Relaxed structures: Cmc21 Ca3Ti2O7(100) on Pnma Sb2S3(100)

3 cells of Ca3Ti2O7(100) on 2 of Sb2S3(100), with [011] along [010]; the film is strained by +0.2% and −2.4% in the plane and +1.1% along its normal. The learned potential PET-MAD placed the film on the substrate, for up to three pairs of terminations. DFT then relaxed up to 6 Å on each side of the interface, with the rest of the substrate held and the rest of the film rigid, and the same atoms of each slab alone.

The interface (36 Ca, 84 O, 48 S, 32 Sb and 24 Ti atoms), relaxed in r2SCAN+rVV10:
224
Lattice="-7.6777 0 0 -3.8389 -11.2201 0 0 0 56" pbc="T T F"
S -10.566 -9.139 7.271
S -6.727 -9.139 7.271
Sb -8.645 -10.792 7.96
Sb -4.806 -10.792 7.96
S -8.645 -6.275 8.011
S -4.806 -6.275 8.011
S -6.722 -1.448 9.087
S -2.883 -1.448 9.087
Sb -6.726 -7.391 9.199
Sb -2.887 -7.391 9.199
Sb -8.642 -3.622 9.948
Sb -4.803 -3.622 9.948
S -8.642 -9.914 10.231
S -4.803 -9.914 10.231
S -6.724 -4.971 10.982
S -2.885 -4.971 10.982
Sb -6.729 -0.419 11.323
Sb -2.89 -0.419 11.323
S -4.805 -2.197 11.999
S -0.966 -2.197 11.999
S -6.718 -7.751 13.001
S -2.879 -7.751 13.001
Sb -8.637 -5.997 13.653
Sb -4.799 -5.997 13.653
S -8.637 -10.539 13.925
S -4.799 -10.539 13.925
S -6.718 -4.241 14.774
S -2.879 -4.241 14.774
Sb -10.557 -9.272 15.019
Sb -6.718 -9.272 15.019
Sb -4.799 -1.948 15.674
Sb -0.96 -1.948 15.674
S -8.637 -6.979 15.919
S -4.799 -6.979 15.919
S -6.718 -0.681 16.768
S -2.879 -0.681 16.768
Sb -6.718 -5.224 17.039
Sb -2.879 -5.224 17.039
S -8.637 -3.47 17.692
S -4.799 -3.47 17.692
S -10.557 -9.08 18.723
S -6.718 -9.08 18.723
Sb -8.637 -10.834 19.375
Sb -4.799 -10.834 19.375
S -8.637 -6.291 19.647
S -4.799 -6.291 19.647
S -6.718 -1.369 20.495
S -2.879 -1.369 20.495
Sb -6.718 -7.558 20.74
Sb -2.879 -7.558 20.74
Sb -8.637 -3.662 21.396
Sb -4.799 -3.662 21.396
S -8.637 -9.851 21.641
S -4.799 -9.851 21.641
S -6.718 -4.929 22.489
S -2.879 -4.929 22.489
Sb -6.718 -0.387 22.761
Sb -2.879 -0.387 22.761
S -4.799 -2.14 23.413
S -0.96 -2.14 23.413
S -6.758 -7.749 24.351
S -2.996 -7.692 24.474
Sb -4.942 -6.032 25.045
Sb -8.93 -5.67 25.178
S -4.85 -10.598 25.437
S -8.741 -10.508 25.369
S -2.962 -4.185 26.238
S -6.867 -4.192 26.261
Sb -10.665 -9.272 26.424
Sb -6.797 -9.108 26.38
Sb -4.83 -1.697 27.18
S -8.682 -7.003 27.305
S -4.971 -7.015 27.335
Sb -1.056 -1.872 27.292
Sb -6.947 -5.434 28.347
S -6.734 -0.615 28.401
S -2.923 -0.609 28.476
Sb -3.186 -5.157 28.941
S -4.967 -3.454 29.005
S -8.714 -3.536 29.219
O -3.644 -5.192 30.919
Ca -6.211 -10.713 31.432
O -4.382 -9.296 31.399
O -7.938 -8.938 31.391
O -8.289 -5.726 31.382
O -4.617 -1.627 31.449
Ca -10.198 -10.805 31.463
Ca -2.684 -3.083 31.524
Ca -6.516 -3.047 31.456
O -7.972 -1.189 31.457
Ca -6.47 -7.129 31.578
Ca -2.457 -7.07 31.581
O -4.636 -7.084 32.919
O -6.191 -4.89 32.871
O -8.547 -3.382 32.943
O -2.457 -1.121 33.074
O -8.655 -10.858 33.192
O -10.074 -8.633 33.17
Ti -8.216 -5.252 33.173
Ti -8.171 -9.028 33.259
Ti -4.306 -9.007 33.269
Ti -4.44 -1.486 33.28
Ti -0.563 -1.456 33.282
Ti -4.397 -5.267 33.379
O -6.232 -9.343 33.489
O -2.42 -5.613 33.499
O -3.945 -3.409 33.45
O -7.78 -7.139 33.565
O -6.303 -1.898 33.566
O -3.97 -10.845 33.654
Ca -6.169 -10.995 35.225
O -4.18 -8.604 35.232
Ca -9.907 -7.27 35.214
Ca -6.194 -7.34 35.244
O -4.713 -5.443 35.169
O -8.002 -4.94 35.197
Ca -6.234 -3.474 35.246
Ca -2.305 -3.519 35.196
O -0.834 -1.741 35.24
Ca -9.958 -10.979 35.258
O -8.418 -9.184 35.259
O -4.165 -1.235 35.251
O -4.005 -10.857 36.876
O -6.262 -9.305 36.894
O -7.844 -7.117 36.876
O -2.423 -5.565 36.894
O -4.005 -3.377 36.876
O -6.262 -1.825 36.894
Ti -8.216 -8.982 37.168
Ti -4.377 -8.988 37.161
Ti -8.215 -5.248 37.161
Ti -4.378 -5.242 37.168
Ti -4.377 -1.508 37.161
Ti -0.539 -1.502 37.168
O -8.512 -10.856 37.403
O -10.1 -8.667 37.378
O -4.674 -7.116 37.403
O -6.261 -4.927 37.378
O -8.512 -3.376 37.403
O -2.422 -1.187 37.378
Ca -10.28 -10.764 38.909
Ca -6.366 -10.695 38.917
Ca -6.441 -7.024 38.909
Ca -2.528 -6.955 38.917
Ca -2.602 -3.284 38.909
Ca -6.366 -3.215 38.917
O -4.516 -9.273 39.089
O -7.897 -8.817 39.095
O -8.354 -5.533 39.089
O -4.058 -5.077 39.095
O -4.516 -1.793 39.089
O -7.897 -1.337 39.095
O -6.436 -11.141 41.159
O -9.815 -10.686 41.154
O -2.598 -7.401 41.159
O -5.976 -6.946 41.154
O -6.436 -3.661 41.159
O -2.137 -3.206 41.154
Ca -8.36 -8.894 41.34
Ca -4.448 -8.826 41.331
Ca -4.522 -5.154 41.34
Ca -8.287 -5.086 41.331
Ca -0.683 -1.414 41.34
Ca -4.448 -1.346 41.331
O -6.592 -8.986 42.846
O -2.754 -5.246 42.846
O -6.592 -1.506 42.846
O -4.34 -10.537 42.868
O -8.179 -6.797 42.868
O -4.34 -3.057 42.868
Ti -10.139 -10.851 43.078
Ti -6.299 -10.86 43.087
Ti -6.3 -7.111 43.078
Ti -2.46 -7.12 43.087
Ti -6.299 -3.379 43.087
Ti -2.462 -3.371 43.078
O -8.18 -11.177 43.356
O -9.761 -8.987 43.371
O -4.341 -7.437 43.356
O -5.922 -5.247 43.371
O -8.18 -3.697 43.356
O -2.083 -1.507 43.371
O -10.411 -11.055 45.014
O -6.087 -10.541 45.013
Ca -8.071 -9.127 45.004
Ca -4.241 -9.117 45.004
O -6.572 -7.315 45.014
O -9.925 -6.801 45.013
Ca -8.08 -5.377 45.004
Ca -4.232 -5.387 45.004
O -2.733 -3.575 45.014
O -6.087 -3.061 45.013
Ca -8.071 -1.647 45.004
Ca -4.241 -1.637 45.004
O -9.706 -8.993 46.684
O -4.336 -7.49 46.707
O -5.867 -5.253 46.684
O -8.174 -3.75 46.707
O -2.029 -1.513 46.684
O -4.335 -0.01 46.707
Ti -10.158 -10.839 46.978
Ti -6.308 -10.845 46.97
Ti -6.32 -7.099 46.978
Ti -2.469 -7.105 46.97
Ti -6.308 -3.365 46.97
Ti -2.481 -3.359 46.978
O -4.341 -10.489 47.179
O -6.646 -8.99 47.19
O -8.18 -6.749 47.179
O -2.807 -5.25 47.19
O -4.341 -3.009 47.179
O -6.646 -1.51 47.19
Ca -8.42 -8.907 48.646
Ca -4.581 -5.167 48.646
Ca -0.742 -1.427 48.646
Ca -4.441 -8.763 48.668
Ca -8.28 -5.023 48.668
Ca -4.441 -1.283 48.668
O -6.404 -11.159 48.852
O -9.803 -10.717 48.854
O -2.565 -7.419 48.852
O -5.964 -6.977 48.854
O -6.404 -3.679 48.852
O -2.125 -3.237 48.854

The strained slab of Cmc21 Ca3Ti2O7(100) alone (36 Ca, 84 O and 24 Ti atoms), relaxed in r2SCAN+rVV10:
144
Lattice="-7.6777 0 0 -3.8389 -11.2201 0 0 0 30.72" pbc="T T F"
O -4.562 -9.263 6.627
O -7.954 -8.817 6.625
O -8.4 -5.523 6.627
O -4.115 -5.077 6.625
O -4.561 -1.783 6.627
O -7.954 -1.337 6.625
Ca -10.412 -10.743 6.834
Ca -6.44 -10.604 6.811
Ca -6.573 -7.003 6.834
Ca -2.601 -6.864 6.811
Ca -2.734 -3.263 6.834
Ca -6.44 -3.123 6.811
O -8.646 -10.829 8.291
O -10.174 -8.581 8.302
O -4.807 -7.089 8.291
O -6.335 -4.841 8.302
O -8.646 -3.349 8.291
O -2.496 -1.101 8.302
Ti -8.311 -8.941 8.502
Ti -4.46 -8.946 8.509
Ti -8.299 -5.206 8.509
Ti -4.472 -5.201 8.502
Ti -4.46 -1.466 8.509
Ti -0.633 -1.461 8.502
O -4.014 -10.834 8.799
O -6.327 -9.336 8.775
O -7.853 -7.094 8.799
O -2.488 -5.596 8.775
O -4.014 -3.354 8.799
O -6.327 -1.856 8.775
Ca -10.059 -10.975 10.481
Ca -6.228 -10.963 10.48
O -8.561 -9.159 10.463
O -4.238 -8.644 10.464
Ca -10.066 -7.223 10.48
Ca -6.22 -7.235 10.481
O -4.722 -5.419 10.463
O -8.077 -4.904 10.464
Ca -6.228 -3.482 10.48
Ca -2.381 -3.495 10.481
O -0.883 -1.679 10.463
O -4.238 -1.164 10.464
O -4.078 -10.829 12.112
O -6.335 -9.277 12.13
O -7.917 -7.089 12.112
O -2.496 -5.537 12.13
O -4.078 -3.349 12.112
O -6.335 -1.797 12.13
Ti -8.289 -8.953 12.405
Ti -4.449 -8.96 12.397
Ti -8.288 -5.22 12.397
Ti -4.45 -5.213 12.405
Ti -4.449 -1.48 12.397
Ti -0.611 -1.473 12.405
O -8.585 -10.828 12.64
O -10.172 -8.638 12.614
O -4.746 -7.088 12.64
O -6.333 -4.898 12.614
O -8.585 -3.348 12.64
O -2.495 -1.158 12.614
Ca -10.353 -10.736 14.146
Ca -6.514 -6.996 14.146
Ca -2.675 -3.256 14.146
Ca -6.439 -10.667 14.154
Ca -2.6 -6.927 14.154
Ca -6.439 -3.187 14.154
O -4.588 -9.244 14.325
O -7.97 -8.788 14.331
O -8.427 -5.504 14.325
O -4.131 -5.048 14.331
O -4.588 -1.764 14.325
O -7.97 -1.308 14.331
O -6.509 -11.112 16.396
O -9.887 -10.658 16.39
O -2.67 -7.372 16.396
O -6.049 -6.918 16.39
O -6.509 -3.632 16.396
O -2.21 -3.177 16.39
Ca -8.433 -8.866 16.576
Ca -4.52 -8.797 16.568
Ca -8.359 -5.057 16.568
Ca -4.594 -5.126 16.576
Ca -0.755 -1.386 16.576
Ca -4.52 -1.317 16.568
O -4.413 -10.508 18.104
O -6.665 -8.958 18.082
O -8.252 -6.768 18.104
O -2.826 -5.218 18.082
O -4.413 -3.028 18.104
O -6.665 -1.478 18.082
Ti -10.212 -10.823 18.315
Ti -6.372 -10.831 18.323
Ti -6.373 -7.083 18.315
Ti -2.533 -7.091 18.323
Ti -6.372 -3.351 18.323
Ti -2.534 -3.343 18.315
O -8.253 -11.149 18.592
O -9.833 -8.959 18.608
O -4.414 -7.409 18.592
O -5.994 -5.219 18.608
O -8.253 -3.669 18.592
O -2.156 -1.479 18.608
O -6.159 -10.512 20.25
Ca -8.143 -9.098 20.24
Ca -4.313 -9.089 20.24
O -2.32 -6.772 20.25
Ca -4.304 -5.358 20.24
Ca -8.152 -5.349 20.24
O -6.159 -3.032 20.25
Ca -8.143 -1.618 20.24
Ca -4.313 -1.609 20.24
O -10.484 -11.026 20.25
O -6.645 -7.286 20.25
O -2.806 -3.546 20.25
O -8.247 -11.202 21.943
O -9.779 -8.965 21.92
O -4.408 -7.462 21.943
O -5.94 -5.225 21.92
O -8.247 -3.722 21.943
O -2.101 -1.485 21.92
Ti -10.231 -10.811 22.214
Ti -6.381 -10.816 22.207
Ti -6.392 -7.071 22.214
Ti -2.542 -7.076 22.207
Ti -6.381 -3.336 22.207
Ti -2.553 -3.33 22.214
O -4.414 -10.46 22.416
O -6.719 -8.961 22.426
O -8.253 -6.72 22.416
O -2.88 -5.221 22.426
O -4.414 -2.98 22.416
O -6.719 -1.481 22.426
Ca -8.493 -8.879 23.882
Ca -4.514 -8.735 23.905
Ca -4.654 -5.139 23.882
Ca -8.353 -4.995 23.905
Ca -0.815 -1.399 23.882
Ca -4.514 -1.255 23.905
O -6.477 -11.131 24.089
O -9.875 -10.689 24.09
O -2.638 -7.391 24.089
O -6.036 -6.949 24.09
O -6.477 -3.651 24.089
O -2.198 -3.209 24.09
